Relaxed structures: Pm-3m YAg(100) on Aea2 Si2CN4(100)

8 cells of YAg(100) on 3 of Si2CN4(100), with [01-1] along [01-3]; the film is strained by +0.4% and −3.5% in the plane and +1.8% along its normal. The learned potential PET-MAD placed the film on the substrate, for up to three pairs of terminations. DFT then relaxed up to 6 Å on each side of the interface, with the rest of the substrate held and the rest of the film rigid, and the same atoms of each slab alone.

The interface (32 Ag, 21 C, 84 N, 42 Si and 32 Y atoms), relaxed in r2SCAN+rVV10:
211
Lattice="7.2527 6.9684 0 -7.2527 6.9684 0 0 0 46.08" pbc="T T F"
N -0.733 2.68 6.93
N -3.151 9.649 6.93
N 1.685 9.649 6.93
Si -2.223 2.332 7.424
N -4.987 5.424 7.417
N -0.152 5.425 7.417
N 4.683 5.424 7.417
C -5.122 6.603 7.386
C -0.287 6.603 7.386
C 4.548 6.603 7.386
N -5.366 7.804 7.356
N -0.531 7.804 7.356
N 4.304 7.804 7.356
Si -4.64 9.3 7.424
Si 0.195 9.3 7.424
Si -0.022 3.79 7.946
Si -2.439 10.758 7.946
Si 2.396 10.758 7.946
N -3.172 3.497 8.223
N 1.663 3.497 8.223
N -0.755 10.465 8.223
N -0.738 3.741 9.562
N -3.155 10.709 9.562
N 1.68 10.709 9.562
Si -2.417 4.102 9.681
Si 2.419 4.102 9.681
Si 0.001 11.07 9.681
N -2.688 5.763 9.864
N 2.147 5.763 9.864
N -0.27 12.732 9.864
C -2.635 6.93 10.163
C 2.201 6.93 10.163
C 7.036 6.93 10.163
N -0.228 1.131 10.45
N -2.646 8.1 10.45
N 2.189 8.1 10.45
Si 0.004 2.788 10.789
Si -2.413 9.756 10.789
Si 2.422 9.756 10.789
N -3.163 3.189 10.949
N 1.672 3.189 10.949
N -0.746 10.158 10.949
N -0.737 3.167 12.3
N -3.154 10.136 12.3
N 1.681 10.136 12.3
Si -2.412 2.816 12.454
Si 2.423 2.816 12.454
Si 0.005 9.784 12.454
N -5.109 8.164 12.839
N -0.274 8.164 12.839
N 4.561 8.164 12.839
C -5.077 6.968 12.98
C -0.242 6.968 12.98
C 4.593 6.968 12.98
N -5.109 5.772 13.121
N -0.274 5.772 13.121
N 4.561 5.772 13.121
Si 0.005 4.153 13.506
Si -2.412 11.121 13.506
Si 2.423 11.121 13.506
N -3.154 3.801 13.66
N 1.681 3.801 13.66
N -0.737 10.769 13.66
N -0.737 3.801 15.023
N -3.154 10.769 15.023
N 1.681 10.769 15.023
Si -2.412 4.153 15.178
Si 2.423 4.153 15.178
Si 0.005 11.121 15.178
N -2.692 5.772 15.562
N 2.144 5.772 15.562
N -0.274 12.741 15.562
C -2.66 6.968 15.703
C 2.175 6.968 15.703
C 7.01 6.968 15.703
N -0.274 1.196 15.844
N -2.692 8.164 15.844
N 2.144 8.164 15.844
Si 0.005 2.816 16.229
Si -2.412 9.784 16.229
Si 2.423 9.784 16.229
N -3.154 3.167 16.383
N 1.681 3.167 16.383
N -0.737 10.136 16.383
N -0.737 3.167 17.747
N -3.154 10.136 17.747
N 1.681 10.136 17.747
Si -2.412 2.816 17.901
Si 2.423 2.816 17.901
Si 0.005 9.784 17.901
N -5.109 8.164 18.286
N -0.274 8.164 18.286
N 4.561 8.164 18.286
C -5.077 6.968 18.427
C -0.242 6.968 18.427
C 4.593 6.968 18.427
N -5.109 5.772 18.568
N -0.274 5.772 18.568
N 4.561 5.772 18.568
Si 0.005 4.153 18.953
Si -2.412 11.121 18.953
Si 2.423 11.121 18.953
N -3.154 3.801 19.107
N 1.681 3.801 19.107
N -0.737 10.769 19.107
N -0.748 3.807 20.471
N -3.15 10.747 20.453
N 1.68 10.731 20.464
Si -2.433 4.117 20.646
Si 2.432 4.141 20.623
Si 0.009 11.102 20.633
N 2.179 5.768 21.047
N -2.746 5.729 21.068
C 7.029 6.954 21.107
N -0.256 12.72 21.051
N -0.248 1.187 21.167
C -2.645 6.928 21.159
C 2.141 6.952 21.265
N -2.605 8.126 21.265
N 2.04 8.128 21.521
Si -0.001 2.792 21.643
Si -2.39 9.766 21.653
Si 2.377 9.788 21.73
N -3.169 3.081 21.832
N 1.674 3.11 21.783
N -0.723 10.13 21.858
N -3.196 10.152 23.101
N -0.744 3.103 23.178
N 1.64 10.318 23.212
Si -2.386 2.546 23.288
Si 2.407 2.8 23.301
N 4.89 7.744 23.328
Si -0.035 9.982 23.447
N -4.919 8.091 23.814
C 4.593 6.726 23.887
C -4.582 6.923 23.935
N -0.012 5.895 24.047
C -0.128 7.104 23.997
N -0.283 8.328 24.049
N -4.25 5.764 24.144
Si 0.018 4.091 24.479
N 4.299 5.682 24.501
Si 2.638 10.994 24.499
N 1.704 3.688 24.575
Si -2.607 10.828 24.587
N 4.049 9.976 24.693
N -0.86 10.86 24.66
Y 2.602 5.621 26.241
Y -0.949 12.681 26.333
Y -1.035 9.23 26.422
Y -4.746 9.296 26.37
Y -1.409 2.448 26.464
Y -1.141 5.735 26.578
Y -4.73 5.791 26.745
Y 2.612 9.292 26.695
Ag 0.582 0.708 28.065
Ag 4.397 7.314 28.099
Ag 0.755 7.423 28.126
Ag -2.881 7.584 28.198
Ag 0.711 4.014 28.295
Ag -2.84 11.087 28.268
Ag 0.632 10.966 28.364
Ag -2.897 4.117 28.462
Y -1.106 2.278 30.129
Y 2.533 5.775 30.061
Y -1.104 9.244 30.124
Y -4.721 9.262 30.074
Y -1.084 12.762 30.104
Y -4.753 5.8 30.199
Y -1.069 5.796 30.183
Y 2.531 9.237 30.18
Ag -2.91 4.036 31.965
Ag 0.717 4.036 31.965
Ag -6.536 7.52 31.965
Ag -2.91 7.52 31.965
Ag 0.716 7.52 31.965
Ag 4.343 7.52 31.965
Ag -2.91 11.004 31.965
Ag 0.717 11.004 31.965
Y -1.097 2.293 33.802
Y -4.723 5.778 33.802
Y -1.097 5.778 33.802
Y 2.53 5.778 33.802
Y -4.723 9.262 33.802
Y -1.097 9.262 33.802
Y 2.53 9.262 33.802
Y -1.097 12.746 33.802
Ag -2.908 4.039 35.616
Ag 0.719 4.039 35.616
Ag -6.534 7.523 35.616
Ag -2.908 7.523 35.616
Ag 0.719 7.523 35.616
Ag 4.345 7.523 35.616
Ag -2.908 11.007 35.616
Ag 0.719 11.007 35.616
Y -1.097 2.291 37.468
Y -4.723 5.775 37.468
Y -1.097 5.775 37.468
Y 2.53 5.775 37.468
Y -4.723 9.259 37.468
Y -1.097 9.259 37.468
Y 2.53 9.259 37.468
Y -1.097 12.744 37.468
Ag -2.908 4.037 39.224
Ag 0.718 4.037 39.224
Ag -6.534 7.521 39.224
Ag -2.908 7.521 39.224
Ag 0.718 7.521 39.224
Ag 4.345 7.521 39.224
Ag -2.908 11.005 39.224
Ag 0.718 11.005 39.224

The strained slab of Pm-3m YAg(100) alone (32 Ag and 32 Y atoms), relaxed in r2SCAN+rVV10:
64
Lattice="7.2527 6.9684 0 -7.2527 6.9684 0 0 0 25.92" pbc="T T F"
Y -1.126 2.281 6.642
Y -4.752 5.765 6.642
Y -1.126 5.765 6.642
Y 2.501 5.765 6.642
Y -4.752 9.249 6.642
Y -1.126 9.249 6.642
Y 2.501 9.249 6.642
Y -1.126 12.733 6.642
Ag -2.938 4.023 8.298
Ag 0.688 4.023 8.298
Ag -6.565 7.507 8.298
Ag -2.938 7.507 8.298
Ag 0.688 7.507 8.298
Ag 4.314 7.507 8.298
Ag -2.939 10.991 8.298
Ag 0.688 10.991 8.298
Y -1.126 2.28 10.212
Y -4.752 5.764 10.212
Y -1.126 5.764 10.212
Y 2.501 5.764 10.212
Y -4.752 9.249 10.212
Y -1.126 9.249 10.212
Y 2.5 9.249 10.212
Y -1.126 12.733 10.212
Ag -2.939 4.022 12.041
Ag 0.687 4.022 12.041
Ag -6.566 7.506 12.041
Ag -2.94 7.506 12.041
Ag 0.687 7.506 12.041
Ag 4.313 7.506 12.041
Ag -2.939 10.99 12.041
Ag 0.687 10.99 12.041
Y -1.126 2.28 13.879
Y -4.753 5.764 13.879
Y -1.126 5.764 13.879
Y 2.5 5.764 13.879
Y -4.753 9.248 13.879
Y -1.126 9.248 13.879
Y 2.5 9.248 13.879
Y -1.126 12.732 13.879
Ag -2.937 4.025 15.692
Ag 0.689 4.025 15.692
Ag -6.564 7.509 15.692
Ag -2.937 7.509 15.692
Ag 0.689 7.509 15.692
Ag 4.315 7.509 15.692
Ag -2.937 10.993 15.692
Ag 0.689 10.993 15.692
Y -1.126 2.277 17.544
Y -4.753 5.762 17.544
Y -1.126 5.762 17.544
Y 2.5 5.762 17.544
Y -4.753 9.246 17.544
Y -1.126 9.246 17.544
Y 2.5 9.246 17.544
Y -1.126 12.73 17.544
Ag -2.938 4.023 19.301
Ag 0.689 4.023 19.301
Ag -6.564 7.508 19.301
Ag -2.938 7.508 19.301
Ag 0.689 7.508 19.301
Ag 4.315 7.508 19.301
Ag -2.938 10.992 19.301
Ag 0.689 10.992 19.301

The interface (32 Ag, 21 C, 84 N, 42 Si and 32 Y atoms), relaxed in r2SCAN+rVV10:
211
Lattice="7.2527 6.9684 0 -7.2527 6.9684 0 0 0 44.8" pbc="T T F"
N -0.733 2.68 6.6
N -3.151 9.649 6.6
N 1.685 9.649 6.6
N -5.366 7.804 7.025
N -0.531 7.804 7.025
N 4.304 7.804 7.025
Si -2.223 2.332 7.093
N -4.987 5.424 7.086
N -0.152 5.425 7.086
N 4.683 5.424 7.086
C -5.122 6.603 7.056
C -0.287 6.603 7.056
C 4.548 6.603 7.056
Si -4.64 9.3 7.093
Si 0.195 9.3 7.093
Si -0.022 3.79 7.616
Si -2.439 10.758 7.616
Si 2.396 10.758 7.616
N -3.172 3.497 7.892
N 1.663 3.497 7.892
N -0.755 10.465 7.892
N -0.738 3.741 9.231
N -3.155 10.709 9.231
N 1.68 10.709 9.231
Si -2.417 4.102 9.35
Si 2.419 4.102 9.35
Si 0.001 11.07 9.35
N -2.688 5.763 9.534
N 2.147 5.763 9.534
N -0.27 12.732 9.534
C -2.635 6.93 9.833
C 2.201 6.93 9.833
C 7.036 6.93 9.833
N -0.228 1.131 10.119
N -2.646 8.1 10.119
N 2.189 8.1 10.119
Si 0.004 2.788 10.459
Si -2.413 9.756 10.459
Si 2.422 9.756 10.459
N -3.163 3.189 10.618
N 1.672 3.189 10.618
N -0.746 10.158 10.618
N -0.737 3.167 11.969
N -3.154 10.136 11.969
N 1.681 10.136 11.969
Si -2.412 2.816 12.124
Si 2.423 2.816 12.124
Si 0.005 9.784 12.124
N -5.109 8.164 12.508
N -0.274 8.164 12.508
N 4.561 8.164 12.508
C -5.077 6.968 12.649
C -0.242 6.968 12.649
C 4.593 6.968 12.649
N -5.109 5.772 12.791
N -0.274 5.772 12.791
N 4.561 5.772 12.791
Si 0.005 4.153 13.175
Si -2.412 11.121 13.175
Si 2.423 11.121 13.175
N -3.154 3.801 13.329
N 1.681 3.801 13.329
N -0.737 10.769 13.329
N -0.737 3.801 14.693
N -3.154 10.769 14.693
N 1.681 10.769 14.693
Si -2.412 4.153 14.847
Si 2.423 4.153 14.847
Si 0.005 11.121 14.847
N -2.692 5.772 15.232
N 2.144 5.772 15.232
N -0.274 12.741 15.232
C -2.66 6.968 15.373
C 2.175 6.968 15.373
C 7.01 6.968 15.373
N -0.274 1.196 15.514
N -2.692 8.164 15.514
N 2.144 8.164 15.514
Si 0.005 2.816 15.899
Si -2.412 9.784 15.899
Si 2.423 9.784 15.899
N -3.154 3.167 16.053
N 1.681 3.167 16.053
N -0.737 10.136 16.053
N -0.737 3.167 17.416
N -3.154 10.136 17.416
N 1.681 10.136 17.416
Si -2.412 2.816 17.57
Si 2.423 2.816 17.57
Si 0.005 9.784 17.57
N -5.109 8.164 17.955
N -0.274 8.164 17.955
N 4.561 8.164 17.955
C -5.077 6.968 18.096
C -0.242 6.968 18.096
C 4.593 6.968 18.096
N -5.109 5.772 18.237
N -0.274 5.772 18.237
N 4.561 5.772 18.237
Si 0.005 4.153 18.622
Si -2.412 11.121 18.622
Si 2.423 11.121 18.622
N -3.154 3.801 18.776
N 1.681 3.801 18.776
N -0.737 10.769 18.776
N -0.747 3.818 20.142
N -3.163 10.79 20.132
N 1.677 10.784 20.142
Si -2.41 4.233 20.273
Si 2.427 4.231 20.272
Si 0.017 11.204 20.269
N -2.601 5.9 20.497
N 2.224 5.895 20.524
N -0.156 12.875 20.48
C -2.585 7.062 20.8
C 2.238 7.058 20.829
C 7.081 7.062 20.804
N -0.239 1.253 21.14
N -2.618 8.229 21.107
N 2.206 8.224 21.141
Si 0.006 2.91 21.394
Si -2.402 9.885 21.378
Si 2.417 9.885 21.409
N 1.669 3.321 21.529
N -0.746 10.326 21.544
N -3.17 3.35 21.551
N -0.738 3.326 22.915
N 5.13 5.957 22.889
N -3.164 10.326 22.87
N 1.658 10.313 22.92
Si 2.43 2.979 23.045
N -4.539 5.901 23.012
Si -2.414 2.994 23.065
N 0.215 5.918 23.053
C -4.761 7.08 23.124
C 4.892 7.125 23.071
Si -0.023 9.976 23.083
C 0.002 7.101 23.151
N -0.248 8.282 23.338
N -5.026 8.252 23.353
N 4.592 8.273 23.352
Si -2.35 11.498 23.888
Si 0.112 4.427 24.001
Si 2.499 11.409 24.006
N 1.677 3.781 24.339
N -3.182 3.761 24.398
N -0.833 10.801 24.364
Ag 0.043 1.397 25.232
Ag 3.101 8.476 25.434
Ag 0.512 12.486 25.449
Ag -3.5 8.572 25.514
Ag 3.482 5.625 25.673
Ag 0.185 8.507 25.739
Ag -3.735 5.865 25.98
Ag -0.282 5.757 26.069
Y -2.023 3.568 26.445
Y 1.667 3.637 26.617
Y -1.659 10.729 26.644
Y 5.399 7.192 27.299
Y 1.804 10.616 27.3
Y -5.591 7.276 27.587
Y 1.77 7.17 27.749
Y -1.908 7.42 27.731
Ag -0.207 5.206 28.926
Ag 3.716 5.232 28.871
Ag -3.591 5.3 28.977
Ag -0.169 12.33 29.037
Ag -0.177 2.204 29.08
Ag 3.76 9.152 29.088
Ag -3.779 9.272 29.088
Ag -0.088 9.233 29.221
Y -1.885 3.822 30.962
Y 1.741 3.822 30.962
Y -5.512 7.307 30.962
Y -1.885 7.307 30.962
Y 1.741 7.307 30.962
Y 5.367 7.307 30.962
Y -1.885 10.791 30.962
Y 1.741 10.791 30.962
Ag -0.072 2.08 32.8
Ag -3.699 5.564 32.8
Ag -0.072 5.564 32.8
Ag 3.554 5.564 32.8
Ag -3.699 9.049 32.8
Ag -0.072 9.049 32.8
Ag 3.554 9.049 32.8
Ag -0.072 12.533 32.8
Y -1.885 3.822 34.625
Y 1.742 3.822 34.625
Y -5.511 7.306 34.625
Y -1.885 7.306 34.625
Y 1.742 7.306 34.625
Y 5.368 7.306 34.625
Y -1.885 10.79 34.625
Y 1.742 10.79 34.625
Ag -0.072 2.082 36.502
Ag -3.698 5.567 36.502
Ag -0.072 5.567 36.502
Ag 3.554 5.567 36.502
Ag -3.698 9.051 36.502
Ag -0.072 9.051 36.502
Ag 3.554 9.051 36.502
Ag -0.072 12.535 36.502
Y -1.883 3.823 38.208
Y 1.744 3.823 38.208
Y -5.509 7.307 38.208
Y -1.883 7.307 38.208
Y 1.744 7.307 38.208
Y 5.37 7.307 38.208
Y -1.883 10.791 38.208
Y 1.743 10.791 38.208

The strained slab of Pm-3m YAg(100) alone (32 Ag and 32 Y atoms), relaxed in r2SCAN+rVV10:
64
Lattice="7.2527 6.9684 0 -7.2527 6.9684 0 0 0 25.92" pbc="T T F"
Ag 0.175 1.894 6.611
Ag -3.92 5.784 6.61
Ag 0.179 5.781 6.609
Ag 3.332 5.781 6.611
Ag -3.92 8.862 6.613
Ag 0.174 8.86 6.611
Ag 3.334 8.86 6.612
Ag 0.176 12.752 6.61
Y -1.872 3.837 8.133
Y -1.872 10.806 8.133
Y -1.872 7.321 8.33
Y 5.38 7.321 8.33
Y 1.754 3.838 8.366
Y 1.754 10.806 8.363
Y -5.499 7.322 8.606
Y 1.754 7.322 8.607
Ag -0.163 2.179 10.218
Ag -3.586 5.494 10.219
Ag -0.162 5.494 10.219
Ag 3.668 5.495 10.218
Ag -3.583 9.147 10.217
Ag -0.162 9.148 10.217
Ag 3.669 9.148 10.217
Ag -0.161 12.461 10.219
Y -1.874 3.836 12.048
Y 1.753 3.836 12.048
Y -5.5 7.32 12.048
Y -1.874 7.32 12.048
Y 1.753 7.32 12.048
Y 5.379 7.32 12.048
Y -1.874 10.805 12.048
Y 1.753 10.804 12.048
Ag -0.06 2.094 13.886
Ag -3.687 5.578 13.886
Ag -0.06 5.578 13.886
Ag 3.566 5.578 13.886
Ag -3.687 9.062 13.886
Ag -0.06 9.062 13.886
Ag 3.566 9.062 13.886
Ag -0.061 12.547 13.886
Y -1.873 3.836 15.711
Y 1.753 3.836 15.711
Y -5.499 7.32 15.711
Y -1.873 7.32 15.711
Y 1.753 7.32 15.711
Y 5.38 7.32 15.711
Y -1.873 10.804 15.711
Y 1.753 10.804 15.711
Ag -0.06 2.096 17.587
Ag -3.687 5.58 17.587
Ag -0.06 5.58 17.587
Ag 3.566 5.58 17.587
Ag -3.687 9.065 17.587
Ag -0.06 9.065 17.587
Ag 3.566 9.065 17.587
Ag -0.06 12.549 17.587
Y -1.871 3.837 19.293
Y 1.755 3.837 19.293
Y -5.497 7.321 19.293
Y -1.871 7.321 19.293
Y 1.755 7.321 19.293
Y 5.381 7.321 19.293
Y -1.871 10.805 19.293
Y 1.755 10.805 19.293
